Relaxed structures from a DFT study of Yb in place of Al at the 180° domain wall on (10-10) in wurtzite AlN

They can include metastable forms and reference structures, such as a clean host or a free molecule. Learned potentials proposed many of the starting structures, and made any amorphous part.

The defect with the wall at one place (Al107N108Yb), relaxed in r2SCAN+rVV10:
216
Lattice="9.9454 0 0 0 9.3111 0 -0.0006 1.5534 24.2525" pbc="T T T"
N 2.726 2.241 0.939
Al 4.644 2.241 0.945
N 7.697 2.241 0.937
Al 9.616 2.241 0.94
N 2.726 5.347 0.939
Al 4.644 5.346 0.945
N 7.697 5.346 0.937
Al 9.616 5.347 0.94
N 2.725 8.449 0.94
Al 4.644 8.449 0.946
N 7.697 8.449 0.939
Al 9.616 8.449 0.943
N 0.255 0.691 1.805
Al 2.142 0.69 1.799
N 5.227 0.69 1.811
Al 7.114 0.69 1.798
N 0.255 3.794 1.798
Al 2.142 3.794 1.795
N 5.227 3.794 1.808
Al 7.113 3.794 1.795
N 0.255 6.897 1.806
Al 2.142 6.898 1.799
N 5.227 6.898 1.812
Al 7.114 6.897 1.799
N 2.732 0.691 3.596
Al 4.626 0.69 3.603
N 7.704 0.691 3.595
Al 9.599 0.692 3.595
N 2.733 3.794 3.59
Al 4.626 3.794 3.599
N 7.703 3.794 3.591
Al 9.597 3.794 3.584
N 2.732 6.897 3.596
Al 4.626 6.898 3.603
N 7.704 6.897 3.596
Al 9.599 6.896 3.595
N 0.245 2.249 4.472
Al 2.144 2.245 4.482
N 5.218 2.243 4.489
Al 7.114 2.244 4.484
N 0.245 5.339 4.472
Al 2.144 5.343 4.482
N 5.218 5.345 4.489
Al 7.114 5.344 4.484
N 0.246 8.45 4.476
Al 2.143 8.45 4.486
N 5.217 8.45 4.492
Al 7.116 8.45 4.486
N 2.732 2.248 6.273
Al 4.627 2.245 6.279
N 7.699 2.247 6.276
Al 9.596 2.256 6.256
N 2.732 5.341 6.273
Al 4.627 5.343 6.279
N 7.699 5.341 6.276
Al 9.596 5.332 6.256
N 2.728 8.45 6.281
Al 4.625 8.45 6.283
N 7.704 8.45 6.278
Al 9.603 8.45 6.264
N 0.242 0.713 7.123
N 0.242 6.876 7.123
Al 2.137 0.699 7.162
N 5.218 0.693 7.172
Al 7.112 0.692 7.166
N 0.241 3.794 7.172
Al 2.141 3.794 7.173
N 5.214 3.794 7.181
Al 7.111 3.794 7.176
Al 2.137 6.89 7.162
N 5.218 6.896 7.172
Al 7.112 6.896 7.166
Al 9.601 0.707 8.902
Al 9.601 6.882 8.902
N 2.739 0.715 8.951
Al 4.622 0.706 8.961
N 7.694 0.687 8.964
N 2.722 3.794 8.968
Al 4.623 3.794 8.974
N 7.703 3.794 8.969
Al 9.6 3.794 8.967
N 2.739 6.874 8.951
Al 4.622 6.883 8.961
N 7.694 6.902 8.964
N 0.318 8.45 9.623
Al 2.176 8.45 9.802
Al 7.048 8.45 9.839
N 0.23 2.234 9.869
Al 2.133 2.244 9.864
N 5.219 2.245 9.871
Al 7.112 2.242 9.86
Al 2.132 5.345 9.864
N 5.219 5.344 9.871
Al 7.112 5.347 9.859
N 0.23 5.354 9.869
N 5.157 8.45 9.856
N 2.746 2.265 11.65
N 2.746 5.324 11.65
N 7.695 2.235 11.66
Al 4.618 2.261 11.668
Al 9.59 2.279 11.684
Al 4.618 5.328 11.668
Al 9.59 5.31 11.684
N 7.695 5.354 11.66
N 2.66 8.45 11.661
Al 4.593 8.45 11.673
N 7.496 8.45 11.657
Yb 9.653 8.45 11.671
N 0.221 3.795 12.55
Al 2.138 3.795 12.535
N 5.217 3.795 12.548
Al 7.129 3.795 12.536
Al 7.043 6.882 12.535
Al 7.043 10.019 12.535
Al 2.205 6.85 12.578
N 5.129 6.886 12.563
N 5.129 10.014 12.563
Al 2.205 10.05 12.578
N 0.32 0.887 12.66
N 0.32 6.702 12.66
Al 0.329 3.795 14.431
N 2.252 3.795 14.418
Al 5.322 3.795 14.428
N 7.242 3.795 14.414
Al 5.283 6.894 14.444
N 7.208 6.894 14.409
Al 5.283 10.007 14.444
N 7.208 10.006 14.409
Al 0.388 6.861 14.486
N 2.308 6.899 14.461
Al 0.388 10.04 14.486
N 2.308 10.002 14.461
Al 7.813 2.24 15.284
Al 2.851 2.258 15.305
N 4.734 2.257 15.31
N 9.7 2.257 15.335
Al 2.851 5.331 15.305
N 4.734 5.333 15.31
N 9.7 5.333 15.335
Al 7.813 5.35 15.284
Al 2.863 8.45 15.319
N 4.741 8.45 15.316
Al 7.81 8.45 15.265
N 9.711 8.45 15.285
N 2.253 2.248 17.099
Al 5.332 2.246 17.099
N 7.224 2.243 17.085
Al 0.356 2.252 17.114
Al 0.356 5.338 17.114
N 2.253 5.341 17.099
Al 5.332 5.344 17.099
N 7.224 5.346 17.085
Al 0.353 8.45 17.096
N 2.248 8.45 17.102
Al 5.341 8.45 17.1
N 7.235 8.45 17.076
Al 2.843 3.795 17.993
N 4.739 3.795 17.99
Al 7.811 3.795 17.98
N 9.707 3.795 18.004
Al 2.84 6.897 17.985
N 4.74 6.899 17.983
Al 7.814 6.898 17.975
N 9.711 6.899 17.985
Al 2.84 10.004 17.985
N 4.739 10.002 17.983
Al 7.814 10.003 17.975
N 9.711 10.002 17.985
Al 0.352 3.795 19.787
N 2.25 3.795 19.782
Al 5.326 3.795 19.779
N 7.222 3.795 19.773
Al 0.353 6.9 19.777
N 2.251 6.898 19.776
Al 5.326 6.899 19.775
N 7.223 6.899 19.768
Al 0.353 10.002 19.777
N 2.251 10.003 19.776
Al 5.326 10.003 19.775
N 7.223 10.002 19.768
Al 2.842 2.242 20.664
N 4.737 2.242 20.667
Al 7.814 2.242 20.658
N 9.708 2.241 20.669
Al 2.842 5.348 20.664
N 4.737 5.348 20.667
Al 7.814 5.348 20.658
N 9.708 5.349 20.669
Al 2.842 8.451 20.661
N 4.737 8.451 20.665
Al 7.815 8.451 20.657
N 9.709 8.451 20.666
N 7.213 2.243 22.45
N 7.213 5.348 22.45
N 7.213 8.451 22.448
Al 0.354 2.242 22.463
N 2.241 2.243 22.454
Al 5.327 2.243 22.463
Al 0.354 5.348 22.463
N 2.241 5.348 22.454
Al 5.327 5.348 22.463
Al 0.354 8.451 22.461
N 2.241 8.451 22.452
Al 5.327 8.451 22.461
Al 2.825 3.795 23.317
N 4.744 3.795 23.322
Al 7.796 3.795 23.313
N 9.715 3.795 23.318
Al 2.825 6.9 23.317
N 4.744 6.9 23.322
Al 7.796 6.9 23.313
N 9.715 6.9 23.319
Al 2.825 10.002 23.317
N 4.744 10.002 23.323
Al 7.797 10.002 23.315
N 9.716 10.002 23.321

The defect with the wall at one place (Al107N108Yb), relaxed in r2SCAN+rVV10:
216
Lattice="9.9454 0 0 0 9.3111 0 -0.0006 1.5534 24.2525" pbc="T T T"
N 2.726 2.241 0.938
Al 4.645 2.241 0.944
N 7.697 2.241 0.938
Al 9.617 2.241 0.94
N 2.727 5.347 0.938
Al 4.645 5.346 0.944
N 7.697 5.346 0.938
Al 9.617 5.347 0.941
N 2.726 8.449 0.94
Al 4.645 8.449 0.945
N 7.697 8.449 0.939
Al 9.617 8.449 0.944
N 0.256 0.691 1.805
Al 2.143 0.69 1.798
N 5.228 0.69 1.81
Al 7.115 0.69 1.799
N 0.257 3.794 1.798
Al 2.143 3.794 1.795
N 5.228 3.794 1.807
Al 7.114 3.794 1.796
N 0.256 6.897 1.806
Al 2.143 6.898 1.799
N 5.228 6.898 1.811
Al 7.115 6.897 1.8
N 2.734 0.691 3.595
Al 4.628 0.691 3.602
N 7.706 0.691 3.596
Al 9.601 0.692 3.596
N 2.736 3.794 3.59
Al 4.628 3.794 3.599
N 7.705 3.794 3.592
Al 9.599 3.794 3.585
N 2.734 6.897 3.596
Al 4.628 6.897 3.602
N 7.706 6.897 3.597
Al 9.601 6.896 3.596
N 0.248 2.249 4.473
Al 2.147 2.245 4.482
N 5.22 2.244 4.488
Al 7.117 2.244 4.485
N 0.248 5.339 4.473
Al 2.147 5.343 4.482
N 5.22 5.344 4.488
Al 7.117 5.344 4.485
N 0.249 8.45 4.477
Al 2.146 8.45 4.486
N 5.22 8.45 4.491
Al 7.119 8.45 4.487
N 2.736 2.248 6.273
Al 4.631 2.245 6.279
N 7.703 2.247 6.278
Al 9.599 2.257 6.257
N 2.736 5.34 6.273
Al 4.631 5.343 6.279
N 7.703 5.341 6.278
Al 9.599 5.331 6.257
N 2.731 8.45 6.281
Al 4.629 8.45 6.283
N 7.708 8.45 6.28
Al 9.607 8.45 6.265
N 0.246 0.713 7.123
N 0.246 6.875 7.123
Al 2.142 0.699 7.163
N 5.222 0.693 7.171
Al 7.117 0.692 7.169
N 0.245 3.794 7.175
Al 2.146 3.794 7.174
N 5.218 3.794 7.181
Al 7.115 3.794 7.18
Al 2.142 6.889 7.163
N 5.222 6.895 7.171
Al 7.117 6.896 7.169
Al 9.605 0.708 8.901
Al 9.605 6.881 8.901
N 2.744 0.716 8.951
Al 4.627 0.707 8.959
N 7.7 0.686 8.968
N 2.727 3.794 8.969
Al 4.628 3.794 8.973
N 7.708 3.794 8.973
Al 9.604 3.794 8.97
N 2.744 6.873 8.951
Al 4.627 6.882 8.959
N 7.7 6.902 8.968
N 0.327 8.45 9.617
Al 2.185 8.45 9.803
Al 7.053 8.45 9.848
N 0.236 2.233 9.874
Al 2.141 2.244 9.868
N 5.224 2.245 9.871
Al 7.12 2.241 9.87
Al 2.141 5.344 9.868
N 5.224 5.344 9.871
Al 7.12 5.347 9.87
N 0.236 5.355 9.874
N 5.16 8.45 9.853
N 7.696 2.237 11.669
N 2.744 2.263 11.654
Al 4.627 2.258 11.662
Al 9.602 2.28 11.686
N 2.744 5.326 11.654
Al 4.627 5.331 11.662
Al 9.602 5.309 11.686
N 7.696 5.352 11.669
N 2.656 8.45 11.663
Al 4.608 8.45 11.667
Yb 9.662 8.45 11.657
N 7.498 8.45 11.664
N 0.241 3.794 12.581
Al 2.133 3.795 12.562
N 5.222 3.795 12.572
Al 7.113 3.795 12.565
Al 2.182 6.849 12.595
N 5.158 6.885 12.577
Al 7.047 6.884 12.571
N 5.157 10.015 12.577
Al 7.047 10.016 12.571
Al 2.182 10.051 12.595
N 0.324 0.882 12.695
N 0.324 6.707 12.695
N 2.731 3.795 14.361
Al 4.623 3.795 14.37
N 7.713 3.795 14.357
Al 9.602 3.795 14.385
N 2.748 6.894 14.393
Al 4.622 6.894 14.391
N 7.706 6.894 14.352
Al 9.6 6.857 14.422
N 2.748 10.006 14.393
Al 4.622 10.006 14.391
N 7.706 10.006 14.352
Al 9.6 10.043 14.422
Al 2.146 2.249 15.248
N 5.212 2.249 15.239
Al 7.129 2.248 15.232
Al 2.146 5.341 15.248
N 5.212 5.341 15.24
Al 7.129 5.341 15.232
N 0.224 8.45 15.239
Al 2.149 8.45 15.237
N 5.219 8.45 15.236
Al 7.135 8.45 15.226
N 0.227 2.266 15.291
N 0.227 5.323 15.291
N 2.262 2.246 17.125
Al 5.311 2.244 17.117
N 7.231 2.244 17.11
Al 0.342 2.252 17.149
Al 0.342 5.338 17.149
N 2.262 5.344 17.125
Al 5.311 5.345 17.117
N 7.231 5.346 17.11
Al 0.334 8.45 17.123
N 2.252 8.45 17.114
Al 5.317 8.45 17.114
N 7.237 8.45 17.106
Al 2.846 3.795 17.983
N 4.731 3.795 17.987
Al 7.812 3.795 17.977
N 9.697 3.795 18.013
Al 2.841 6.9 17.974
N 4.729 6.9 17.98
Al 7.814 6.898 17.972
N 9.7 6.899 17.992
Al 2.841 10.001 17.974
N 4.729 10 17.98
Al 7.814 10.003 17.972
N 9.7 10.002 17.992
Al 0.354 3.795 19.795
N 2.25 3.795 19.779
Al 5.326 3.795 19.78
N 7.22 3.795 19.774
Al 0.353 6.9 19.784
N 2.249 6.899 19.773
Al 5.325 6.899 19.776
N 7.221 6.899 19.769
Al 0.353 10.001 19.783
N 2.249 10.002 19.772
Al 5.325 10.002 19.776
N 7.221 10.002 19.769
Al 2.84 2.242 20.66
N 4.735 2.242 20.664
Al 7.811 2.242 20.657
N 9.707 2.24 20.671
Al 2.84 5.348 20.66
N 4.735 5.348 20.664
Al 7.811 5.348 20.657
N 9.707 5.35 20.671
Al 2.84 8.451 20.658
N 4.735 8.451 20.663
Al 7.811 8.451 20.656
N 9.706 8.451 20.668
N 7.213 8.451 22.449
Al 0.354 2.241 22.465
N 2.241 2.242 22.453
Al 5.326 2.243 22.461
N 7.212 2.243 22.45
Al 0.354 5.348 22.465
N 2.241 5.348 22.453
Al 5.326 5.348 22.461
N 7.212 5.348 22.45
Al 0.354 8.451 22.463
N 2.241 8.451 22.451
Al 5.326 8.451 22.46
Al 2.825 3.795 23.315
N 4.744 3.795 23.32
Al 7.796 3.795 23.314
N 9.715 3.795 23.319
Al 2.825 6.9 23.315
N 4.744 6.9 23.32
Al 7.796 6.9 23.314
N 9.715 6.9 23.32
Al 2.825 10.002 23.316
N 4.744 10.002 23.321
Al 7.796 10.002 23.315
N 9.715 10.002 23.322
